Relaxed structures from a DFT study of an O vacancy near the interface of amorphous Al2O3 on amorphous InGa3Zn2O8

They can include metastable forms and reference structures, such as a clean host or a free molecule. Learned potentials proposed many of the starting structures, and made any amorphous part.

A periodic cell (Al104Ga60In20O315Zn40), relaxed in HSE06:
539
Lattice="11 11 0 -11 11 0 0 0 25.3497" pbc="T T T"
Ga -2.644 3.984 0.225
O -3.126 9.358 0.236
O 7.855 9.367 0.225
Ga -2.639 14.968 0.217
O 0.28 9.906 0.29
O 0.273 20.91 0.289
In 2.546 3.889 0.356
In 2.521 14.892 0.396
O -5.408 7.194 0.698
O 5.56 7.197 0.661
Zn -3.45 11.312 0.708
Zn 7.513 11.304 0.703
Zn -7.417 11.677 0.658
Zn 3.578 11.669 0.674
Ga 5.529 16.24 0.949
Ga -1.428 20.093 0.933
Ga 3.456 7.337 0.978
Ga -1.411 9.09 0.967
Ga -5.471 16.249 0.955
Ga 3.44 18.335 0.975
O 3.67 5.456 1.097
O -2.067 16.519 1.134
O 3.67 16.466 1.111
O -2.088 5.54 1.15
In -0.069 6.216 1.158
O 1.514 7.701 1.172
O -5.227 14.198 1.183
O 5.779 14.184 1.192
In -0.036 17.204 1.241
O 1.509 18.721 1.174
O -2.032 2.908 1.597
Zn -0.089 2.907 1.648
O -2.04 13.885 1.591
Zn -0.088 13.902 1.639
O 0.316 1.02 1.744
O -7.727 10.126 1.738
O 3.27 10.11 1.747
O 0.309 12.023 1.722
O -8.062 13.308 1.657
O 2.958 13.298 1.668
Zn -9.568 9.681 1.896
Zn 1.421 9.7 1.91
O 8.97 10.548 2.149
O -2.025 10.56 2.142
O -4.711 11.384 2.199
O 6.267 11.351 2.203
O 0.713 15.497 2.348
O -1.14 18.809 2.332
O 0.64 4.564 2.388
O -1.049 7.803 2.37
Ga -4.934 13.134 2.609
Ga 6.03 13.099 2.612
O -7.07 7.822 2.749
O -5.04 5.507 2.782
Zn -2.605 6.496 2.839
O 3.873 7.786 2.779
O -5.042 16.542 2.786
Zn -2.747 17.417 2.756
O -3.761 8.023 3.059
O 7.193 7.998 3.051
Ga -0.724 11.418 3.145
Ga 10.278 11.394 3.146
Zn -2.372 3.726 3.266
Ga -5.379 7.283 3.307
Zn -2.287 14.676 3.293
Ga 5.558 7.308 3.405
Ga -7.142 9.853 3.441
Ga -8.122 12.979 3.434
Ga 3.834 9.848 3.46
In -3.708 10.021 3.469
In 7.271 9.991 3.469
Ga 2.818 13.011 3.453
O 0.373 9.93 3.598
O 0.371 20.848 3.596
O -6.347 13.583 3.834
O 7.274 13.456 3.925
O 4.64 13.551 3.85
Zn -6.293 15.645 3.91
Zn 4.753 15.581 3.909
O 0.939 17.742 3.892
Ga -0.011 8.022 3.98
O -3.73 13.491 3.951
Ga -0.305 19.089 3.966
Ga 1.327 4.639 4.05
Zn 2.362 7.223 4.105
O -8.11 11.335 4.134
Ga 1.246 15.828 4.079
O 2.907 11.359 4.155
O -1 1.834 4.313
O -2.346 5.258 4.335
O -1.027 12.892 4.279
O -2.321 16.261 4.3
Zn 2.794 18.142 4.292
O 5.407 9.671 4.372
O -5.575 9.754 4.377
O 2.998 5.361 4.502
O 1.841 2.912 4.595
O 1.758 13.965 4.566
O 3.087 16.223 4.676
O -2.389 10.711 4.946
O -8.034 8.911 5.02
O 2.94 8.881 5.012
O 8.602 10.662 4.953
O -5.844 7.218 5.138
Zn -9.392 10.329 5.118
Zn 1.611 10.344 5.116
O 5.239 7.174 5.238
Ga -2.721 12.544 5.221
Ga 8.274 12.507 5.195
Ga -5.543 13.483 5.548
O -0.962 8.024 5.579
Ga 5.444 13.445 5.561
O 5.866 15.249 5.63
O -5.148 15.291 5.612
O -0.973 19.033 5.645
O 0.488 4.712 5.721
O 0.511 15.706 5.823
Zn -0.414 2.959 5.917
Zn -0.328 13.93 5.884
Ga 4.564 8.767 5.966
Ga -6.366 8.853 5.955
O 6.594 12.118 6.065
O -4.39 12.175 6.1
In -3.245 4.979 6.228
In -3.233 16.005 6.182
Zn 4.779 16.878 6.412
O -2.32 2.84 6.506
Zn 4.747 5.846 6.494
Zn -0.302 6.357 6.541
O -2.28 13.879 6.517
In 2.431 14.865 6.511
In 2.363 3.83 6.568
Zn -0.27 17.343 6.595
In -1.892 9.56 6.658
In 9.116 9.586 6.72
O 0.582 10.311 6.7
O 4.019 13.425 6.742
O -6.978 13.459 6.725
O 0.59 21.296 6.704
O -6.451 10.443 6.981
O 4.513 10.371 6.976
O -3.916 9.176 7.207
O 7.11 9.173 7.277
Ga 6.27 10.791 7.339
Ga -4.679 10.833 7.375
O 0.959 13.483 7.445
O 0.886 2.493 7.457
O -1.804 5.659 7.458
O 1.237 7.074 7.495
O -1.849 16.732 7.457
O 1.313 18.062 7.5
O -4.703 6.015 7.645
O 3.455 5.122 7.688
O 3.619 16.085 7.737
O -4.717 16.931 7.722
O -6.775 8.042 7.767
O 4.205 7.991 7.807
Ga 0.823 8.776 7.785
Zn -9.533 11.615 7.781
Zn 1.509 11.612 7.754
Ga 0.86 19.758 7.797
O -2.17 11.26 8.059
O 8.901 11.278 8.095
Ga -6.563 12.933 8.425
Ga 4.432 12.905 8.45
O -0.921 8.901 8.49
In -2.937 13.218 8.509
In 8.024 13.199 8.511
O -0.88 19.859 8.49
Ga -7.129 9.783 8.642
Zn 2.784 6.693 8.697
Ga 3.851 9.741 8.666
O 6.112 12.135 8.672
O -4.878 12.191 8.689
Zn 2.87 17.698 8.711
In -4.825 7.828 8.768
In 6.169 7.805 8.794
O -8.945 9.521 8.919
O 2.033 9.482 8.928
O 3.147 11.706 8.873
O -7.865 11.757 8.862
Ga 5.43 15.828 8.935
O -3.893 3.987 9.044
Ga -5.428 15.813 9.096
Zn -2.23 5.125 9.243
Ga 0.4 13.726 9.226
O -3.798 14.97 9.235
Zn -2.155 16.121 9.241
Ga 0.352 2.739 9.256
O -1.309 14.214 9.539
O -1.367 3.213 9.562
O -5.513 9.715 9.609
O 5.456 9.674 9.644
O -6.519 14.326 9.622
O 0.269 0.875 9.718
O 0.263 11.853 9.676
O 4.487 14.283 9.65
Ga -1.402 10.916 9.752
Ga 9.601 10.945 9.806
O 1.596 3.948 9.864
Ga -1.508 7.914 9.928
O 1.618 14.95 9.862
Ga -1.5 18.919 9.935
O -6.143 6.294 9.959
O 4.896 6.275 10.015
O -3.224 7.301 9.959
O -3.217 18.32 9.989
O -0.942 6.238 10.368
Zn 1.925 11.023 10.357
Zn -9.042 11.05 10.365
O -0.907 17.248 10.362
O -2.761 12.012 10.55
O 2.1 6.893 10.648
Zn 6.285 11.22 10.558
Zn -4.693 11.258 10.555
O 8.209 12.009 10.571
O 2.13 17.904 10.658
Ga 3.087 3.356 10.83
Ga 3.09 14.337 10.841
O -1.216 9.475 10.995
O -1.205 20.482 11.004
In 0.711 5.396 11.211
In 0.741 16.397 11.211
O -8 9.797 11.349
O 2.977 9.787 11.35
O 2.445 12.735 11.51
O -8.539 12.752 11.515
In -1.846 2.594 11.7
Zn -3.168 6.311 11.746
In -1.833 13.603 11.679
Ga 4.45 6.359 11.802
Zn -3.156 17.313 11.757
Ga 4.429 17.363 11.761
Ga 2.199 8.266 11.906
Ga 2.209 19.283 11.916
O 3.577 15.653 12.049
O -0.02 3.545 12.075
O -2.811 4.45 12.147
O 3.584 4.65 12.055
O -5.658 12.024 12.069
O 5.331 12.009 12.072
O -0.011 14.554 12.071
O -2.786 15.459 12.159
O -4.929 6.914 12.408
O 6.088 6.905 12.448
Zn -7.297 11.147 12.541
Zn 3.687 11.137 12.534
O -0.69 1.061 12.824
Ga 1.089 1.533 12.8
Ga -1.143 9.1 12.848
O -0.69 12.071 12.823
Ga 1.089 12.531 12.808
Ga -1.133 20.106 12.86
O 3.498 7.462 12.996
O -2.502 7.844 12.964
O 0.629 8.318 12.997
O 3.504 18.463 12.994
O -2.487 18.847 12.977
O 0.64 19.328 13.005
O 0.665 5.643 13.309
O 0.673 16.649 13.311
Ga 6.202 12.844 13.42
Ga -4.79 12.856 13.42
Ga -4.259 8.239 13.544
O -9.004 11.06 13.519
O 1.99 11.058 13.528
Ga 6.759 8.241 13.565
O -2.948 13.102 13.617
O 8.045 13.095 13.621
O -4.986 14.663 13.7
O 6.008 14.652 13.701
Al -3.166 4.087 13.839
Al 0.152 4.058 13.845
O -4.429 10.032 13.794
O 6.581 10.033 13.804
Zn -6.863 15.126 13.791
Al -3.154 15.09 13.843
Al 0.152 15.062 13.834
Zn 4.138 15.136 13.785
O 1.378 2.794 14.046
O 1.377 13.8 14.047
Al 0.723 7.063 14.286
Al 0.729 18.067 14.291
O -1.274 10.024 14.434
O 9.73 10.025 14.448
O -1.459 4.019 14.601
Ga -1.536 11.947 14.579
Ga 9.462 11.942 14.586
O -1.45 15.026 14.606
O -3.485 5.605 14.802
Al -7.234 7.501 14.832
Al 3.762 7.503 14.841
O -3.481 16.604 14.81
O 4.225 5.707 15.029
O 4.226 16.707 15.03
O -5.205 7.612 15.103
O 5.795 7.614 15.114
O -7.588 9.304 15.101
O 3.41 9.304 15.106
O -5.46 12.359 15.127
O 5.538 12.356 15.132
Al -8.95 10.477 15.154
Al 2.049 10.477 15.162
O 2.113 6.812 15.282
O -0.649 7.287 15.332
Al -4.498 10.841 15.327
Al 6.5 10.84 15.337
O 2.119 17.814 15.286
O -0.642 18.288 15.34
O 3.33 3.435 15.523
O 3.331 14.436 15.522
Al -5.101 5.792 15.636
Al -5.1 16.794 15.637
Al -2.209 6.498 15.739
Al -2.202 17.498 15.742
Al 1.514 2.517 15.822
Al 1.514 13.52 15.824
O -0.424 1.912 15.883
O 0.855 4.297 15.883
Al 2.559 5.135 15.866
Al -1.014 9.001 15.934
O -2.906 11.38 15.912
O 8.092 11.38 15.92
O -0.423 12.912 15.881
O 0.861 15.298 15.9
Al 2.562 16.135 15.869
O 0.712 9.662 16.042
Al -1.009 20 15.951
O 0.721 20.659 16.039
O -2.694 8.223 16.099
O -8.663 11.961 16.052
O 2.337 11.964 16.055
O -2.693 19.221 16.101
Al -6.162 13.703 16.175
Al 4.835 13.702 16.176
Al -1.13 3.572 16.384
Al -1.124 14.575 16.386
O -5.217 9.802 16.529
O 5.78 9.8 16.538
O -5.133 15.131 16.494
O 5.868 15.13 16.493
Al -4.363 8.216 16.745
Al -6.882 9.357 16.744
Al 6.639 8.215 16.751
Al 4.115 9.355 16.752
O -1.943 5.19 16.937
O -1.94 16.192 16.941
O -2.827 2.88 16.966
O -6.89 7.645 17.018
O 4.1 7.641 17.016
O -2.826 13.882 16.961
O -4.244 6.377 17.18
O -4.246 17.376 17.185
Al -3.609 4.428 17.366
Al -3.607 15.431 17.365
Al -2.941 12.22 17.475
Al 8.056 12.218 17.482
O 2.652 5.305 17.611
O -8.038 10.204 17.642
O 2.954 10.203 17.642
O 2.662 16.308 17.613
O -6.596 12.949 17.667
O 4.403 12.951 17.67
O 1.64 2.578 17.77
Al 1.204 9.633 17.775
O 1.641 13.578 17.775
Al 1.214 20.632 17.77
Al -8.223 12.034 17.914
Al 2.775 12.035 17.916
O -0.716 9.132 18.117
O -0.717 20.131 18.103
O -0.575 3.488 18.198
Al 2.935 6.976 18.15
O 1.484 7.967 18.238
O -0.576 14.488 18.2
Al 2.942 17.98 18.151
O 1.489 18.969 18.239
Al 1.275 4.346 18.342
O -4.364 11.622 18.332
O 6.634 11.622 18.339
Al 1.28 15.348 18.337
Al 0.027 1.817 18.524
O -4.068 8.537 18.473
O 6.934 8.537 18.478
O -1.536 11.835 18.478
O 9.467 11.832 18.477
Al 0.027 12.82 18.529
O 0.216 5.746 18.602
O -10.005 11.225 18.578
O 0.991 11.228 18.581
O 0.219 16.747 18.598
Al -3.658 6.838 18.937
Al -3.655 17.837 18.941
Al -1.44 5.076 18.955
Al -0.159 7.453 18.96
Al -1.437 16.076 18.954
Al -0.154 18.451 18.959
O -3.396 4.791 19.087
O -1.912 6.878 19.083
O -3.393 15.791 19.087
O -1.909 17.879 19.084
Al -5.763 12.557 19.212
Al 5.234 12.556 19.216
Al -1.441 10.271 19.34
Al 9.561 10.267 19.337
Al -4.528 10.064 19.39
Al 6.471 10.062 19.401
O -6.189 9.364 19.637
O 4.805 9.365 19.633
O -7.504 11.942 19.666
O 3.494 11.94 19.668
O 3.552 6.802 19.774
O 3.556 17.805 19.777
O 1.971 4.257 20.07
O -4.946 6.445 20.096
O 6.052 6.443 20.094
O -4.934 13.912 20.131
O 6.06 13.915 20.137
O 1.976 15.26 20.068
O 0.572 1.91 20.239
O -2.936 10.096 20.214
O 8.069 10.102 20.216
O 0.572 12.916 20.244
Al -9.917 11.164 20.47
Al 1.08 11.17 20.473
Al -4.761 15.703 20.523
Al 6.235 15.704 20.528
Al -6.001 7.843 20.627
Al 4.997 7.841 20.623
O -8.806 9.755 20.59
O 2.185 9.755 20.587
O -5.188 11.466 20.621
O 5.812 11.468 20.626
O -1.13 4.718 20.682
O 0.274 7.514 20.68
Al -7.128 10.475 20.671
Al 3.863 10.471 20.671
O -1.127 15.718 20.68
O 0.278 18.513 20.679
Al 3.032 5.502 20.82
O -0.467 10.348 20.772
Al 3.033 16.505 20.821
O -0.461 21.337 20.766
Al 1.394 3.042 21.241
Al 1.397 14.05 21.243
O 4.456 4.591 21.372
O 4.457 15.601 21.389
Al 0.13 5.845 21.531
Al 1.814 8.165 21.531
Al -4.324 12.815 21.476
Al 6.668 12.82 21.484
Al 0.133 16.844 21.534
Al 1.818 19.163 21.532
O -4.656 8.614 21.581
O 6.347 8.62 21.563
O 1.889 6.261 21.921
O -7.316 8.219 21.876
O 3.679 8.224 21.87
Al -3.296 9.589 21.877
Al 7.706 9.589 21.877
O 1.891 17.266 21.922
O -3.73 4.888 22.035
O -2.653 13.355 21.974
O 8.341 13.358 21.985
O -3.728 15.885 22.031
Al -2.046 4.225 22.147
Al -2.043 15.224 22.143
O -8.23 13.45 22.246
O -9.906 11.417 22.265
O 1.096 11.42 22.267
O 2.769 13.459 22.252
O 0.496 3.984 22.393
O 0.504 15.002 22.391
O -6.996 10.941 22.477
O 3.998 10.945 22.474
Al -0.283 10.195 22.586
Al -6.771 14.375 22.633
Al -0.284 21.191 22.584
O -1.812 9.074 22.708
Al 4.221 14.387 22.655
O -1.813 20.071 22.71
O -1.125 6.054 22.771
O -3.8 11.113 22.836
O 7.197 11.112 22.838
O -5.284 13.445 22.834
O 5.707 13.447 22.845
O -1.126 17.052 22.771
O 0.905 8.848 23.036
Al -8.435 11.825 23.034
Al 2.565 11.833 23.038
O 0.904 19.844 23.036
Al -4.354 5.786 23.438
O -5.92 6.414 23.409
O 5.079 6.413 23.371
Al -4.354 16.784 23.432
Al -1.676 7.497 23.539
Al -6.706 7.935 23.477
Al 4.289 7.93 23.471
Al -5.531 10.822 23.509
Al 5.462 10.825 23.505
Al -2.471 12.37 23.463
Al 8.521 12.363 23.468
Al -1.676 18.491 23.546
O -1.687 3.797 23.949
O -0.969 11.487 23.871
O 10.028 11.486 23.87
O -1.68 14.788 23.94
O -3.346 7.128 24.025
O -3.351 18.129 24.024
Al 0.078 3.964 24.061
O -5.527 9.161 24.132
O 5.467 9.161 24.113
Al 0.085 14.99 24.063
O -6.883 14.48 24.39
O 4.108 14.483 24.413
O -8.038 8.043 24.631
O 2.964 8.044 24.63
O -8.858 11.565 24.687
O 2.145 11.559 24.69
O -4.314 4.606 24.828
Al 1.139 8.421 24.78
Al -5.229 13.593 24.759
Al 5.762 13.586 24.769
O -4.311 15.609 24.824
Al 1.125 19.406 24.779
O -5.834 11.869 24.894
O 5.165 11.859 24.901
O -3.421 12.907 24.861
O 7.575 12.902 24.868
O 0.964 5.136 25.012
O -0.658 7.729 24.979
Al 6.64 8.206 25.049
O 0.962 16.165 25.018
O -0.664 18.726 24.987
O 0.556 2.601 25.073
Al -4.346 8.202 25.062
O 0.57 13.612 25.054
Al 0.434 0.758 25.229
Al 0.437 11.766 25.222
